Relaxed structures from a DFT study of InMe3 adsorbed on Mo(110), with half a layer of O in threefold hollows (2×1)

They can include metastable forms and reference structures, such as a clean host or a free molecule. Learned potentials proposed many of the starting structures, and made any amorphous part.

A slab (C3H9InMo64O8), relaxed in r2SCAN+rVV10 with the first 32 atoms held:
85
Lattice="10.8912 0 0 -3.6304 10.2683 0 0 0 29" pbc="T T F"
Mo 0.908 1.284 5
Mo 3.63 1.284 5
Mo 6.353 1.284 5
Mo 9.076 1.284 5
Mo 0 3.851 5
Mo 2.723 3.851 5
Mo 5.446 3.851 5
Mo 8.168 3.851 5
Mo -0.908 6.418 5
Mo 1.815 6.418 5
Mo 4.538 6.418 5
Mo 7.261 6.418 5
Mo -1.815 8.985 5
Mo 0.908 8.985 5
Mo 3.63 8.985 5
Mo 6.353 8.985 5
Mo 0 0 7.223
Mo 2.723 0 7.223
Mo 5.446 0 7.223
Mo 8.168 0 7.223
Mo -0.908 2.567 7.223
Mo 1.815 2.567 7.223
Mo 4.538 2.567 7.223
Mo 7.261 2.567 7.223
Mo -1.815 5.134 7.223
Mo 0.908 5.134 7.223
Mo 3.63 5.134 7.223
Mo 6.353 5.134 7.223
Mo -2.723 7.701 7.223
Mo 0 7.701 7.223
Mo 2.723 7.701 7.223
Mo 5.446 7.701 7.223
Mo 3.613 1.297 9.43
Mo 9.058 1.304 9.424
Mo 2.703 3.859 9.425
Mo 8.146 3.868 9.431
Mo 1.799 6.437 9.436
Mo 7.241 6.431 9.429
Mo 0.895 8.995 9.437
Mo 6.337 9.001 9.425
Mo 0.903 1.29 9.484
Mo 6.347 1.293 9.483
Mo -0.004 3.859 9.481
Mo 5.437 3.86 9.489
Mo -0.914 6.426 9.484
Mo 4.528 6.43 9.489
Mo -1.818 8.991 9.484
Mo 3.624 8.992 9.487
Mo 5.341 0.079 11.624
Mo 10.787 0.079 11.624
Mo 4.427 2.644 11.639
Mo 9.87 2.646 11.629
Mo 3.505 5.191 11.61
Mo 8.952 5.213 11.63
Mo 8.049 7.781 11.635
Mo 1.833 2.53 11.695
Mo 7.277 2.543 11.698
Mo 0.917 5.094 11.685
Mo 6.363 5.107 11.706
Mo 0.006 7.669 11.694
Mo 5.467 7.675 11.683
Mo 2.6 7.763 11.686
Mo -0.886 10.236 11.7
Mo 4.562 10.246 11.682
O 1.303 0.911 12.808
O 6.755 0.913 12.805
O 0.396 3.475 12.806
O 5.843 3.482 12.818
O -0.517 6.035 12.804
O 4.911 6.051 12.85
O -1.42 8.612 12.81
O 4.094 8.649 12.809
H 1.781 7.243 13.694
H 2.643 3.812 14.586
C 2.214 7.459 14.699
H 2.443 8.522 14.77
H 4.349 3.449 14.96
In 3.996 6.187 15.066
C 3.493 4.07 15.224
H 5.908 8.109 15.236
H 1.392 7.207 15.375
H 6.663 6.534 15.571
C 5.794 7.162 15.769
H 3.205 3.845 16.254
H 5.756 7.374 16.838

A slab (C3H9InMo64O8), relaxed in r2SCAN+rVV10 with the first 32 atoms held:
85
Lattice="10.8912 0 0 -3.6304 10.2683 0 0 0 29" pbc="T T F"
Mo 0.908 1.284 5
Mo 3.63 1.284 5
Mo 6.353 1.284 5
Mo 9.076 1.284 5
Mo 0 3.851 5
Mo 2.723 3.851 5
Mo 5.446 3.851 5
Mo 8.168 3.851 5
Mo -0.908 6.418 5
Mo 1.815 6.418 5
Mo 4.538 6.418 5
Mo 7.261 6.418 5
Mo -1.815 8.985 5
Mo 0.908 8.985 5
Mo 3.63 8.985 5
Mo 6.353 8.985 5
Mo 0 0 7.223
Mo 2.723 0 7.223
Mo 5.446 0 7.223
Mo 8.168 0 7.223
Mo -0.908 2.567 7.223
Mo 1.815 2.567 7.223
Mo 4.538 2.567 7.223
Mo 7.261 2.567 7.223
Mo -1.815 5.134 7.223
Mo 0.908 5.134 7.223
Mo 3.63 5.134 7.223
Mo 6.353 5.134 7.223
Mo -2.723 7.701 7.223
Mo 0 7.701 7.223
Mo 2.723 7.701 7.223
Mo 5.446 7.701 7.223
Mo 3.613 1.297 9.43
Mo 9.058 1.303 9.424
Mo 2.703 3.86 9.425
Mo 8.146 3.868 9.431
Mo 1.799 6.437 9.436
Mo 7.241 6.431 9.429
Mo 0.895 8.995 9.437
Mo 6.337 9.001 9.425
Mo 0.903 1.29 9.484
Mo 6.347 1.293 9.483
Mo -0.004 3.859 9.482
Mo 5.437 3.86 9.489
Mo -0.914 6.426 9.484
Mo 4.528 6.43 9.489
Mo -1.818 8.991 9.484
Mo 3.624 8.992 9.487
Mo 5.341 0.079 11.624
Mo 10.787 0.079 11.624
Mo 4.427 2.644 11.638
Mo 9.87 2.646 11.628
Mo 3.505 5.191 11.611
Mo 8.952 5.213 11.63
Mo 8.049 7.781 11.635
Mo 1.833 2.53 11.695
Mo 7.277 2.543 11.698
Mo 0.917 5.095 11.685
Mo 6.364 5.107 11.706
Mo 0.006 7.669 11.693
Mo 5.467 7.676 11.683
Mo 2.6 7.764 11.685
Mo -0.886 10.236 11.7
Mo 4.562 10.246 11.683
O 1.303 0.911 12.808
O 6.755 0.913 12.805
O 0.395 3.476 12.806
O 5.844 3.482 12.818
O -0.516 6.035 12.804
O 4.911 6.052 12.85
O -1.421 8.612 12.81
O 4.094 8.648 12.808
H 1.785 7.254 13.695
H 2.636 3.814 14.588
C 2.214 7.46 14.704
H 2.442 8.523 14.783
H 4.346 3.448 14.943
In 3.995 6.186 15.066
C 3.492 4.068 15.219
H 5.913 8.102 15.229
H 1.388 7.202 15.374
H 6.661 6.529 15.588
C 5.792 7.162 15.772
H 3.215 3.839 16.251
H 5.746 7.385 16.838

A slab (C3H9InMo64O8), relaxed in r2SCAN+rVV10 with the first 32 atoms held:
85
Lattice="10.8912 0 0 -3.6304 10.2683 0 0 0 29" pbc="T T F"
Mo 0.908 1.284 5
Mo 3.63 1.284 5
Mo 6.353 1.284 5
Mo 9.076 1.284 5
Mo 0 3.851 5
Mo 2.723 3.851 5
Mo 5.446 3.851 5
Mo 8.168 3.851 5
Mo -0.908 6.418 5
Mo 1.815 6.418 5
Mo 4.538 6.418 5
Mo 7.261 6.418 5
Mo -1.815 8.985 5
Mo 0.908 8.985 5
Mo 3.63 8.985 5
Mo 6.353 8.985 5
Mo 0 0 7.223
Mo 2.723 0 7.223
Mo 5.446 0 7.223
Mo 8.168 0 7.223
Mo -0.908 2.567 7.223
Mo 1.815 2.567 7.223
Mo 4.538 2.567 7.223
Mo 7.261 2.567 7.223
Mo -1.815 5.134 7.223
Mo 0.908 5.134 7.223
Mo 3.63 5.134 7.223
Mo 6.353 5.134 7.223
Mo -2.723 7.701 7.223
Mo 0 7.701 7.223
Mo 2.723 7.701 7.223
Mo 5.446 7.701 7.223
Mo 3.611 1.304 9.446
Mo 9.06 1.292 9.411
Mo 2.712 3.862 9.449
Mo 8.149 3.873 9.411
Mo 1.803 6.432 9.434
Mo 7.241 6.439 9.427
Mo 0.893 9.002 9.44
Mo 6.333 8.999 9.419
Mo 0.895 1.279 9.464
Mo 6.339 1.293 9.487
Mo -0.001 3.856 9.469
Mo 5.429 3.864 9.508
Mo -0.916 6.43 9.477
Mo 4.534 6.428 9.485
Mo -1.821 8.994 9.482
Mo 3.628 8.99 9.489
Mo 5.328 0.114 11.642
Mo 10.783 0.107 11.612
Mo 7.283 2.541 11.625
Mo 9.865 2.661 11.604
Mo 8.949 5.219 11.622
Mo 2.618 7.756 11.639
Mo 8.058 7.79 11.63
Mo 1.808 2.565 11.704
Mo 4.428 2.621 11.709
Mo 0.873 5.127 11.667
Mo 6.367 5.088 11.696
Mo 3.488 5.195 11.677
Mo 0.022 7.685 11.702
Mo 5.464 7.658 11.691
Mo -0.892 10.249 11.705
Mo 4.564 10.234 11.693
O 1.303 0.888 12.832
O 0.348 3.502 12.805
O -0.535 6.061 12.81
O 5.003 6.059 12.836
O -1.424 8.618 12.812
O 4.029 8.605 12.81
O 6.822 0.908 12.915
O 6.001 3.425 12.953
C 3.247 3.426 13.499
H 3.279 4.501 13.789
H 2.277 3.079 13.884
H 3.986 2.945 14.143
In 6.623 2.147 14.761
H 9.322 2.331 14.814
H 8.63 3.962 14.772
H 4.283 0.778 14.878
C 8.541 2.973 15.223
C 4.922 1.198 15.656
H 5.291 0.387 16.286
H 4.344 1.885 16.271
H 8.672 3.054 16.302

A slab (C3H9InMo64O8), relaxed in r2SCAN+rVV10 with the first 32 atoms held:
85
Lattice="10.8912 0 0 -3.6304 10.2683 0 0 0 29" pbc="T T F"
Mo 0.908 1.284 5
Mo 3.63 1.284 5
Mo 6.353 1.284 5
Mo 9.076 1.284 5
Mo 0 3.851 5
Mo 2.723 3.851 5
Mo 5.446 3.851 5
Mo 8.168 3.851 5
Mo -0.908 6.418 5
Mo 1.815 6.418 5
Mo 4.538 6.418 5
Mo 7.261 6.418 5
Mo -1.815 8.985 5
Mo 0.908 8.985 5
Mo 3.63 8.985 5
Mo 6.353 8.985 5
Mo 0 0 7.223
Mo 2.723 0 7.223
Mo 5.446 0 7.223
Mo 8.168 0 7.223
Mo -0.908 2.567 7.223
Mo 1.815 2.567 7.223
Mo 4.538 2.567 7.223
Mo 7.261 2.567 7.223
Mo -1.815 5.134 7.223
Mo 0.908 5.134 7.223
Mo 3.63 5.134 7.223
Mo 6.353 5.134 7.223
Mo -2.723 7.701 7.223
Mo 0 7.701 7.223
Mo 2.723 7.701 7.223
Mo 5.446 7.701 7.223
Mo 3.613 1.297 9.43
Mo 9.058 1.303 9.424
Mo 2.703 3.86 9.425
Mo 8.146 3.868 9.431
Mo 1.799 6.437 9.436
Mo 7.241 6.431 9.429
Mo 0.895 8.995 9.437
Mo 6.338 9.001 9.425
Mo 0.903 1.29 9.484
Mo 6.347 1.293 9.483
Mo -0.004 3.859 9.482
Mo 5.438 3.86 9.489
Mo -0.914 6.426 9.484
Mo 4.528 6.43 9.489
Mo -1.818 8.991 9.484
Mo 3.624 8.992 9.487
Mo 5.341 0.079 11.624
Mo 10.787 0.079 11.624
Mo 4.428 2.644 11.639
Mo 9.87 2.646 11.628
Mo 3.505 5.191 11.61
Mo 8.953 5.213 11.63
Mo 8.049 7.781 11.635
Mo 1.833 2.53 11.695
Mo 7.277 2.543 11.698
Mo 0.917 5.095 11.685
Mo 6.364 5.107 11.706
Mo 0.006 7.669 11.694
Mo 5.468 7.676 11.683
Mo 2.6 7.764 11.685
Mo -0.885 10.236 11.7
Mo 4.562 10.246 11.683
O 1.303 0.911 12.808
O 6.755 0.913 12.805
O 0.396 3.476 12.806
O 5.844 3.482 12.818
O -0.516 6.035 12.804
O 4.912 6.051 12.849
O -1.421 8.612 12.81
O 4.093 8.648 12.808
H 1.794 7.243 13.697
H 2.668 3.81 14.585
C 2.219 7.455 14.706
H 2.444 8.519 14.782
H 4.373 3.454 14.969
In 4.007 6.19 15.069
C 3.513 4.071 15.228
H 5.907 8.125 15.225
H 1.395 7.196 15.376
H 6.677 6.555 15.548
C 5.805 7.176 15.757
H 3.22 3.846 16.256
H 5.778 7.384 16.827

A slab (C3H9InMo64O8), relaxed in r2SCAN+rVV10 with the first 32 atoms held:
85
Lattice="10.8912 0 0 -3.6304 10.2683 0 0 0 29" pbc="T T F"
Mo 0.908 1.284 5
Mo 3.63 1.284 5
Mo 6.353 1.284 5
Mo 9.076 1.284 5
Mo 0 3.851 5
Mo 2.723 3.851 5
Mo 5.446 3.851 5
Mo 8.168 3.851 5
Mo -0.908 6.418 5
Mo 1.815 6.418 5
Mo 4.538 6.418 5
Mo 7.261 6.418 5
Mo -1.815 8.985 5
Mo 0.908 8.985 5
Mo 3.63 8.985 5
Mo 6.353 8.985 5
Mo 0 0 7.223
Mo 2.723 0 7.223
Mo 5.446 0 7.223
Mo 8.168 0 7.223
Mo -0.908 2.567 7.223
Mo 1.815 2.567 7.223
Mo 4.538 2.567 7.223
Mo 7.261 2.567 7.223
Mo -1.815 5.134 7.223
Mo 0.908 5.134 7.223
Mo 3.63 5.134 7.223
Mo 6.353 5.134 7.223
Mo -2.723 7.701 7.223
Mo 0 7.701 7.223
Mo 2.723 7.701 7.223
Mo 5.446 7.701 7.223
Mo 3.619 1.304 9.448
Mo 9.061 1.301 9.415
Mo 8.156 3.874 9.411
Mo 1.803 6.436 9.44
Mo 7.249 6.436 9.415
Mo 0.897 8.996 9.435
Mo 6.328 8.996 9.411
Mo 0.886 1.282 9.462
Mo 6.349 1.315 9.474
Mo -0.002 3.847 9.463
Mo 2.725 3.844 9.465
Mo 5.44 3.87 9.499
Mo -0.918 6.421 9.465
Mo 4.528 6.429 9.492
Mo -1.815 8.99 9.466
Mo 3.621 8.999 9.495
Mo 10.772 0.095 11.607
Mo 9.887 2.663 11.605
Mo 0.871 5.09 11.645
Mo 8.979 5.242 11.612
Mo 8.055 7.787 11.612
Mo 5.299 0.067 11.657
Mo 7.277 2.536 11.669
Mo 1.865 2.565 11.748
Mo 6.378 5.091 11.68
Mo 3.529 5.265 11.692
Mo -0.006 7.691 11.69
Mo 5.476 7.667 11.674
Mo 2.612 7.784 11.714
Mo -0.961 10.243 11.653
Mo 4.541 10.225 11.675
Mo 4.428 2.56 11.762
O 1.269 0.865 12.819
O 6.816 0.933 12.816
O 0.363 3.444 12.834
O 5.928 3.486 12.841
O -1.443 8.622 12.804
O -0.488 6.032 12.863
O 5.042 6.032 12.86
O 4.172 8.615 12.856
C 1.489 8.717 13.549
H 1.292 9.823 13.649
C 3.342 2.789 13.725
H 0.575 8.317 14.01
H 2.301 2.698 14.061
In 2.115 5.888 14.07
H 3.859 1.919 14.16
H 3.783 3.686 14.175
H 2.318 8.583 14.254
C 1.671 6.13 16.15
H 0.653 6.51 16.235
H 2.37 6.837 16.595
H 1.747 5.168 16.654

A slab (C3H9InMo64O8), relaxed in r2SCAN+rVV10 with the first 32 atoms held:
85
Lattice="10.8912 0 0 -3.6304 10.2683 0 0 0 29" pbc="T T F"
Mo 0.908 1.284 5
Mo 3.63 1.284 5
Mo 6.353 1.284 5
Mo 9.076 1.284 5
Mo 0 3.851 5
Mo 2.723 3.851 5
Mo 5.446 3.851 5
Mo 8.168 3.851 5
Mo -0.908 6.418 5
Mo 1.815 6.418 5
Mo 4.538 6.418 5
Mo 7.261 6.418 5
Mo -1.815 8.985 5
Mo 0.908 8.985 5
Mo 3.63 8.985 5
Mo 6.353 8.985 5
Mo 0 0 7.223
Mo 2.723 0 7.223
Mo 5.446 0 7.223
Mo 8.168 0 7.223
Mo -0.908 2.567 7.223
Mo 1.815 2.567 7.223
Mo 4.538 2.567 7.223
Mo 7.261 2.567 7.223
Mo -1.815 5.134 7.223
Mo 0.908 5.134 7.223
Mo 3.63 5.134 7.223
Mo 6.353 5.134 7.223
Mo -2.723 7.701 7.223
Mo 0 7.701 7.223
Mo 2.723 7.701 7.223
Mo 5.446 7.701 7.223
Mo 3.618 1.298 9.434
Mo 9.056 1.305 9.427
Mo 2.708 3.868 9.441
Mo 8.148 3.865 9.419
Mo 1.796 6.438 9.446
Mo 7.245 6.426 9.411
Mo 0.896 8.996 9.449
Mo 6.334 9.007 9.411
Mo 0.899 1.296 9.477
Mo 6.349 1.294 9.485
Mo -0.006 3.859 9.482
Mo 5.443 3.856 9.489
Mo -0.92 6.413 9.464
Mo 4.524 6.427 9.487
Mo -1.816 8.99 9.469
Mo 3.614 8.998 9.508
Mo 10.764 0.085 11.622
Mo 4.433 2.622 11.639
Mo 9.873 2.655 11.63
Mo 3.512 5.248 11.642
Mo 8.968 5.241 11.612
Mo 5.468 7.675 11.625
Mo 8.05 7.795 11.604
Mo 5.304 0.06 11.677
Mo 7.279 2.524 11.691
Mo 1.837 2.55 11.702
Mo 0.923 5.115 11.705
Mo 6.379 5.1 11.693
Mo -0.007 7.699 11.704
Mo 2.613 7.756 11.709
Mo 4.551 10.222 11.696
Mo -0.942 10.261 11.667
O 1.28 0.927 12.81
O 6.818 0.925 12.836
O 0.391 3.484 12.812
O 5.844 3.471 12.81
O -0.512 6.022 12.831
O -1.467 8.637 12.805
O 5.006 6.042 12.915
O 4.186 8.559 12.954
C 1.431 8.561 13.498
H 1.459 9.636 13.787
H 0.461 8.211 13.882
H 2.17 8.081 14.142
In 4.81 7.282 14.761
H 7.512 7.464 14.804
H 6.819 9.095 14.779
H 2.474 5.909 14.885
C 6.732 8.102 15.222
C 3.107 6.342 15.661
H 3.473 5.541 16.304
H 2.523 7.037 16.262
H 6.869 8.173 16.301

A slab (C3H9InMo64O8), relaxed in r2SCAN+rVV10 with the first 32 atoms held:
85
Lattice="10.8912 0 0 -3.6304 10.2683 0 0 0 29" pbc="T T F"
Mo 0.908 1.284 5
Mo 3.63 1.284 5
Mo 6.353 1.284 5
Mo 9.076 1.284 5
Mo 0 3.851 5
Mo 2.723 3.851 5
Mo 5.446 3.851 5
Mo 8.168 3.851 5
Mo -0.908 6.418 5
Mo 1.815 6.418 5
Mo 4.538 6.418 5
Mo 7.261 6.418 5
Mo -1.815 8.985 5
Mo 0.908 8.985 5
Mo 3.63 8.985 5
Mo 6.353 8.985 5
Mo 0 0 7.223
Mo 2.723 0 7.223
Mo 5.446 0 7.223
Mo 8.168 0 7.223
Mo -0.908 2.567 7.223
Mo 1.815 2.567 7.223
Mo 4.538 2.567 7.223
Mo 7.261 2.567 7.223
Mo -1.815 5.134 7.223
Mo 0.908 5.134 7.223
Mo 3.63 5.134 7.223
Mo 6.353 5.134 7.223
Mo -2.723 7.701 7.223
Mo 0 7.701 7.223
Mo 2.723 7.701 7.223
Mo 5.446 7.701 7.223
Mo 3.619 1.295 9.448
Mo 9.057 1.305 9.411
Mo 2.711 3.865 9.434
Mo 8.148 3.872 9.427
Mo 1.8 6.435 9.441
Mo 7.241 6.433 9.419
Mo 0.889 9.005 9.447
Mo 6.337 8.993 9.411
Mo 0.907 1.289 9.469
Mo 6.336 1.297 9.509
Mo -0.008 3.863 9.477
Mo 5.441 3.862 9.485
Mo -0.913 6.426 9.482
Mo 4.535 6.423 9.489
Mo -1.827 8.98 9.464
Mo 3.616 8.993 9.487
Mo 10.773 0.094 11.605
Mo 9.857 2.652 11.622
Mo 3.526 5.188 11.639
Mo 8.966 5.222 11.63
Mo 2.605 7.815 11.642
Mo 8.06 7.809 11.612
Mo 4.561 10.242 11.626
Mo 5.337 0.056 11.707
Mo 7.274 2.521 11.697
Mo 1.78 2.56 11.667
Mo 4.396 2.628 11.677
Mo 0.93 5.118 11.703
Mo 6.371 5.091 11.691
Mo 0.016 7.682 11.705
Mo 5.472 7.667 11.693
Mo -0.915 10.267 11.703
O 1.256 0.935 12.806
O 0.373 3.494 12.81
O 5.911 3.492 12.837
O 4.937 6.038 12.81
O -0.516 6.051 12.812
O -1.419 8.59 12.832
O 4.098 8.609 12.914
O 6.91 0.858 12.954
C 4.155 0.861 13.496
H 4.179 1.936 13.786
H 3.187 0.507 13.88
H 4.896 0.383 14.14
H 9.545 1.385 14.754
In 3.903 9.846 14.76
H 6.607 10.024 14.832
H 1.549 8.497 14.878
C 9.451 0.405 15.222
C 2.201 8.899 15.655
H 9.575 0.506 16.3
H 2.57 8.073 16.266
H 1.636 9.58 16.289

A slab (C3H9InMo64O8), relaxed in r2SCAN+rVV10 with the first 32 atoms held:
85
Lattice="10.8912 0 0 -3.6304 10.2683 0 0 0 29" pbc="T T F"
Mo 0.908 1.284 5
Mo 3.63 1.284 5
Mo 6.353 1.284 5
Mo 9.076 1.284 5
Mo 0 3.851 5
Mo 2.723 3.851 5
Mo 5.446 3.851 5
Mo 8.168 3.851 5
Mo -0.908 6.418 5
Mo 1.815 6.418 5
Mo 4.538 6.418 5
Mo 7.261 6.418 5
Mo -1.815 8.985 5
Mo 0.908 8.985 5
Mo 3.63 8.985 5
Mo 6.353 8.985 5
Mo 0 0 7.223
Mo 2.723 0 7.223
Mo 5.446 0 7.223
Mo 8.168 0 7.223
Mo -0.908 2.567 7.223
Mo 1.815 2.567 7.223
Mo 4.538 2.567 7.223
Mo 7.261 2.567 7.223
Mo -1.815 5.134 7.223
Mo 0.908 5.134 7.223
Mo 3.63 5.134 7.223
Mo 6.353 5.134 7.223
Mo -2.723 7.701 7.223
Mo 0 7.701 7.223
Mo 2.723 7.701 7.223
Mo 5.446 7.701 7.223
Mo 3.618 1.297 9.431
Mo 9.052 1.298 9.409
Mo 2.711 3.87 9.449
Mo 8.154 3.87 9.418
Mo 7.251 6.441 9.413
Mo 0.892 9.001 9.437
Mo 6.34 9.003 9.415
Mo 0.905 1.288 9.466
Mo 6.343 1.301 9.492
Mo -0.022 3.851 9.464
Mo 5.442 3.883 9.475
Mo -0.903 6.418 9.481
Mo 1.813 6.408 9.461
Mo 4.538 6.437 9.495
Mo -1.82 8.987 9.468
Mo 3.625 8.999 9.475
Mo 10.768 0.084 11.614
Mo 9.857 2.655 11.609
Mo 8.981 5.229 11.618
Mo 2.627 7.813 11.617
Mo 8.062 7.796 11.608
Mo 5.326 0.103 11.698
Mo 1.756 2.542 11.65
Mo 7.258 2.513 11.681
Mo 4.39 2.632 11.659
Mo 6.366 5.098 11.673
Mo 5.469 7.65 11.694
Mo 0.005 7.685 11.699
Mo 4.56 10.225 11.669
Mo -0.923 10.251 11.681
Mo 0.957 5.132 11.752
Mo 3.515 5.125 11.769
O 1.277 0.919 12.799
O 0.354 3.432 12.817
O 5.907 3.492 12.821
O -0.537 6.038 12.83
O -1.417 8.6 12.828
O 6.901 0.89 12.88
O 5.018 6.043 12.851
O 4.14 8.59 12.916
C 4.209 1.022 13.531
H 3.899 2.106 13.621
C 2.431 5.284 13.74
H 3.332 0.53 13.974
H 1.381 5.298 14.058
In 2.088 8.726 14.141
H 2.856 4.368 14.176
H 2.934 6.138 14.205
H 5.025 0.978 14.263
C 2.474 9.14 16.207
H 3.084 10.042 16.255
H 3.017 8.303 16.643
H 1.537 9.293 16.74

The free adsorbate (C3H9In), relaxed in r2SCAN+rVV10:
13
C3H9In
In -0.004 -0.004 0
C 1.916 0.86 0.524
H 1.821 1.425 1.454
H 2.24 1.557 -0.249
H 2.683 0.099 0.658
C -0.262 -2.158 0.011
H 0.509 -2.633 -0.597
H -1.241 -2.454 -0.364
H -0.151 -2.534 1.03
C -1.658 1.294 -0.535
H -2.59 0.933 -0.101
H -1.487 2.32 -0.21
H -1.778 1.295 -1.62

A slab (C3H9InMo64O8), relaxed in rev-vdW-DF2 with the first 32 atoms held:
85
Lattice="10.9054 0 0 -3.6351 10.2817 0 0 0 29.0377" pbc="T T F"
Mo 0.909 1.286 5.007
Mo 3.635 1.286 5.007
Mo 6.361 1.286 5.007
Mo 9.088 1.286 5.007
Mo 0 3.856 5.007
Mo 2.727 3.856 5.007
Mo 5.453 3.856 5.007
Mo 8.179 3.856 5.007
Mo -0.909 6.426 5.007
Mo 1.817 6.426 5.007
Mo 4.544 6.426 5.007
Mo 7.27 6.426 5.007
Mo -1.817 8.997 5.007
Mo 0.909 8.997 5.007
Mo 3.635 8.997 5.007
Mo 6.361 8.997 5.007
Mo 0 0 7.232
Mo 2.727 0 7.232
Mo 5.453 0 7.232
Mo 8.179 0 7.232
Mo -0.909 2.57 7.232
Mo 1.817 2.57 7.232
Mo 4.544 2.57 7.232
Mo 7.27 2.57 7.232
Mo -1.817 5.141 7.232
Mo 0.909 5.141 7.232
Mo 3.635 5.141 7.232
Mo 6.361 5.141 7.232
Mo -2.727 7.711 7.232
Mo 0 7.711 7.232
Mo 2.727 7.711 7.232
Mo 5.453 7.711 7.232
Mo 3.616 1.3 9.442
Mo 9.069 1.306 9.435
Mo 2.705 3.865 9.436
Mo 8.156 3.873 9.442
Mo 1.799 6.446 9.445
Mo 7.249 6.44 9.44
Mo 0.893 9.008 9.447
Mo 6.344 9.013 9.436
Mo 0.903 1.292 9.496
Mo 6.354 1.295 9.495
Mo -0.005 3.864 9.494
Mo 5.443 3.865 9.501
Mo -0.916 6.434 9.496
Mo 4.535 6.438 9.499
Mo -1.822 9.003 9.497
Mo 3.628 9.004 9.498
Mo 5.344 0.086 11.642
Mo 10.797 0.086 11.64
Mo 9.881 2.657 11.644
Mo 3.511 5.21 11.623
Mo 8.963 5.226 11.647
Mo 1.828 2.542 11.706
Mo 7.279 2.553 11.707
Mo 4.43 2.654 11.654
Mo 0.912 5.11 11.696
Mo 6.365 5.121 11.716
Mo -0.001 7.685 11.707
Mo 5.463 7.689 11.694
Mo 2.598 7.784 11.692
Mo 8.057 7.797 11.651
Mo -0.895 10.256 11.711
Mo 4.56 10.266 11.693
O 1.308 0.917 12.833
O 6.768 0.919 12.83
O 0.401 3.485 12.832
O 5.855 3.489 12.841
O -0.514 6.049 12.83
O -1.421 8.628 12.835
O 4.093 8.663 12.828
O 4.925 6.057 12.875
H 2.024 7.031 13.751
H 3.005 3.731 14.752
C 2.314 7.346 14.787
H 2.487 8.428 14.819
In 4.173 6.19 15.231
H 5.962 8.262 15.22
H 4.699 3.467 15.278
H 1.452 7.071 15.413
C 3.787 4.048 15.46
H 6.863 6.732 15.484
C 5.967 7.305 15.762
H 3.423 3.844 16.477
H 6.005 7.512 16.84

A slab (C3H9InMo64O8), relaxed in vdW-DF2 with the first 32 atoms held:
85
Lattice="11.1831 0 0 -3.7277 10.5435 0 0 0 29.7772" pbc="T T F"
Mo 0.932 1.318 5.134
Mo 3.727 1.318 5.134
Mo 6.523 1.318 5.134
Mo 9.319 1.318 5.134
Mo 0 3.954 5.134
Mo 2.796 3.954 5.134
Mo 5.592 3.954 5.134
Mo 8.387 3.954 5.134
Mo -0.932 6.59 5.134
Mo 1.864 6.59 5.134
Mo 4.66 6.59 5.134
Mo 7.456 6.59 5.134
Mo -1.864 9.226 5.134
Mo 0.932 9.226 5.134
Mo 3.727 9.226 5.134
Mo 6.523 9.226 5.134
Mo 0 0 7.417
Mo 2.796 0 7.417
Mo 5.592 0 7.417
Mo 8.387 0 7.417
Mo -0.932 2.636 7.417
Mo 1.864 2.636 7.417
Mo 4.66 2.636 7.417
Mo 7.456 2.636 7.417
Mo -1.864 5.272 7.417
Mo 0.932 5.272 7.417
Mo 3.727 5.272 7.417
Mo 6.523 5.272 7.417
Mo -2.796 7.907 7.417
Mo 0 7.907 7.417
Mo 2.796 7.907 7.417
Mo 5.592 7.907 7.417
Mo 0.93 1.325 9.74
Mo 3.709 1.334 9.685
Mo 6.521 1.326 9.74
Mo 9.299 1.335 9.681
Mo -0.003 3.961 9.739
Mo 2.774 3.967 9.68
Mo 5.588 3.963 9.741
Mo 8.366 3.971 9.683
Mo -0.935 6.598 9.74
Mo 1.842 6.608 9.682
Mo 4.658 6.598 9.742
Mo 7.435 6.606 9.682
Mo -1.866 9.233 9.742
Mo 0.911 9.242 9.683
Mo 3.723 9.233 9.74
Mo 6.504 9.242 9.681
Mo 5.464 0.084 11.948
Mo 11.054 0.083 11.943
Mo 4.529 2.72 11.947
Mo 10.121 2.721 11.945
Mo 3.587 5.349 11.93
Mo 9.184 5.36 11.944
Mo 2.66 7.995 11.95
Mo 1.896 2.595 12.013
Mo 7.49 2.601 12.01
Mo 0.964 5.232 12.01
Mo 6.551 5.239 12.014
Mo 0.03 7.869 12.013
Mo 5.623 7.868 12.007
Mo 8.253 7.991 11.952
Mo -0.897 10.505 12.016
Mo 4.696 10.509 12.009
O 1.339 0.928 13.128
O 6.935 0.931 13.129
O 0.409 3.565 13.129
O 6.011 3.568 13.127
O -0.523 6.197 13.128
O -1.456 8.837 13.131
O 4.156 8.846 13.124
O 5.05 6.191 13.17
H 2.127 7.211 14.913
H 3.231 3.717 15.099
H 6.758 7.823 15.522
H 4.907 3.306 15.563
H 7.364 6.145 15.59
H 3.102 8.527 15.622
In 4.567 6.105 15.736
C 2.79 7.49 15.74
C 4.039 3.918 15.808
C 6.657 6.857 16.022
H 2.231 7.373 16.67
H 3.683 3.665 16.808
H 6.889 6.983 17.08
